Relaxed crystal structures

MgPtSb (F-43m), relaxed in PBEsol:
{"group": "F-43m", "cell": {"a": 6.276}, "sites": [["Mg", "4b", 0.5, 0.5, 0.5], ["Pt", "4c", 0.25, 0.25, 0.25], ["Sb", "4a", 0, 0, 0]]}

Li3Pt2Sb2 (P-4m2), relaxed in r2SCAN:
{"group": "P-4m2", "cell": {"a": 4.385, "c": 6.277}, "sites": [["Pt", "1a", 0, 0, 0], ["Pt", "1c", 0.5, 0.5, 0.5], ["Sb", "2g", 0, 0.5, 0.2613], ["Li", "2g", 0, 0.5, 0.7341], ["Li", "1b", 0.5, 0.5, 0]]}

Li8Pt4GaSb3 (P-43m), relaxed in r2SCAN:
{"group": "P-43m", "cell": {"a": 6.242}, "sites": [["Ga", "1a", 0, 0, 0], ["Sb", "3c", 0, 0.5, 0.5], ["Pt", "4e", 0.2419, 0.2419, 0.2419], ["Li", "1b", 0.5, 0.5, 0.5], ["Li", "3d", 0.5, 0, 0], ["Li", "4e", 0.7638, 0.7638, 0.7638]]}

Li5Pt3Sb3 (I-4m2), relaxed in r2SCAN:
{"group": "I-4m2", "cell": {"a": 4.407, "c": 18.897}, "sites": [["Pt", "2a", 0, 0, 0], ["Pt", "4e", 0, 0, 0.3335], ["Sb", "4f", 0, 0.5, 0.0786], ["Sb", "2d", 0, 0.5, 0.75], ["Li", "2c", 0, 0.5, 0.25], ["Li", "4f", 0, 0.5, 0.5774], ["Li", "4e", 0, 0, 0.163]]}

Li5Pt3Sb3 (I-4m2), relaxed in PBEsol:
{"group": "I-4m2", "cell": {"a": 4.385, "c": 18.809}, "sites": [["Pt", "2a", 0, 0, 0], ["Pt", "4e", 0, 0, 0.3336], ["Sb", "4f", 0, 0.5, 0.0786], ["Sb", "2d", 0, 0.5, 0.75], ["Li", "2c", 0, 0.5, 0.25], ["Li", "4f", 0, 0.5, 0.5779], ["Li", "4e", 0, 0, 0.1631]]}

Li7Pt4SnSb3 (R3m), relaxed in r2SCAN:
{"group": "R3m", "cell": {"a": 8.864, "c": 10.863}, "sites": [["Sn", "3a", 0, 0, 0], ["Sb", "9b", 0.1707, 0.8293, 0.3437], ["Pt", "3a", 0, 0, 0.2585], ["Pt", "9b", 0.166, 0.834, 0.5905], ["Li", "3a", 0, 0, 0.5174], ["Li", "9b", 0.8268, 0.1732, 0.1704], ["Li", "9b", 0.833, 0.167, 0.4247]]}

Li5Pt3Sb3 (P3m1), relaxed in r2SCAN:
{"group": "P3m1", "cell": {"a": 4.511, "c": 11.379}, "sites": [["Sb", "1a", 0, 0, 0], ["Pt", "1b", "1/3", "2/3", 0.01], ["Li", "1c", "2/3", "1/3", 0.1324], ["Pt", "1a", 0, 0, 0.2455], ["Sb", "1b", "1/3", "2/3", 0.2645], ["Li", "1c", "2/3", "1/3", 0.3793], ["Li", "1b", "1/3", "2/3", 0.5326], ["Sb", "1c", "2/3", "1/3", 0.6355], ["Pt", "1a", 0, 0, 0.6646], ["Li", "1b", "1/3", "2/3", 0.7738], ["Li", "1c", "2/3", "1/3", 0.8855]]}

Li3Pt2Sb2 (R-3m), no spin, relaxed in r2SCAN:
{"group": "R-3m", "cell": {"a": 4.549, "c": 21.585}, "sites": [["Li", "3a", 0, 0, 0], ["Li", "6c", 0, 0, 0.1257], ["Sb", "6c", 0, 0, 0.267], ["Pt", "6c", 0, 0, 0.3962]]}

Li5Pt3Sb3 (R3m), relaxed in r2SCAN:
{"group": "R3m", "cell": {"a": 4.388, "c": 34.839}, "sites": [["Li", "3a", 0, 0, 0], ["Sb", "3a", 0, 0, 0.3841], ["Pt", "3a", 0, 0, 0.7395], ["Li", "3a", 0, 0, 0.0964], ["Li", "3a", 0, 0, 0.462], ["Pt", "3a", 0, 0, 0.8204], ["Sb", "3a", 0, 0, 0.1782], ["Li", "3a", 0, 0, 0.5396], ["Li", "3a", 0, 0, 0.9014], ["Pt", "3a", 0, 0, 0.2552], ["Sb", "3a", 0, 0, 0.6163]]}

Li3Pt2Sb2 (R-3m), no spin, relaxed in r2SCAN:
{"group": "R-3m", "cell": {"a": 4.539, "c": 20.622}, "sites": [["Li", "3a", 0, 0, 0], ["Li", "6c", 0, 0, 0.1356], ["Pt", "6c", 0, 0, 0.2667], ["Sb", "6c", 0, 0, 0.4049]]}

Li5Pt3Sb3 (P63/mmc), relaxed in r2SCAN:
{"group": "P6_3/mmc", "cell": {"a": 4.512, "c": 22.044}, "sites": [["Li", "2a", 0, 0, 0], ["Pt", "4f", "1/3", "2/3", 0.0619], ["Sb", "4f", "1/3", "2/3", 0.5684], ["Li", "4e", 0, 0, 0.129], ["Li", "4f", "1/3", "2/3", 0.186], ["Pt", "2b", 0, 0, 0.25], ["Sb", "2d", "1/3", "2/3", 0.75]]}
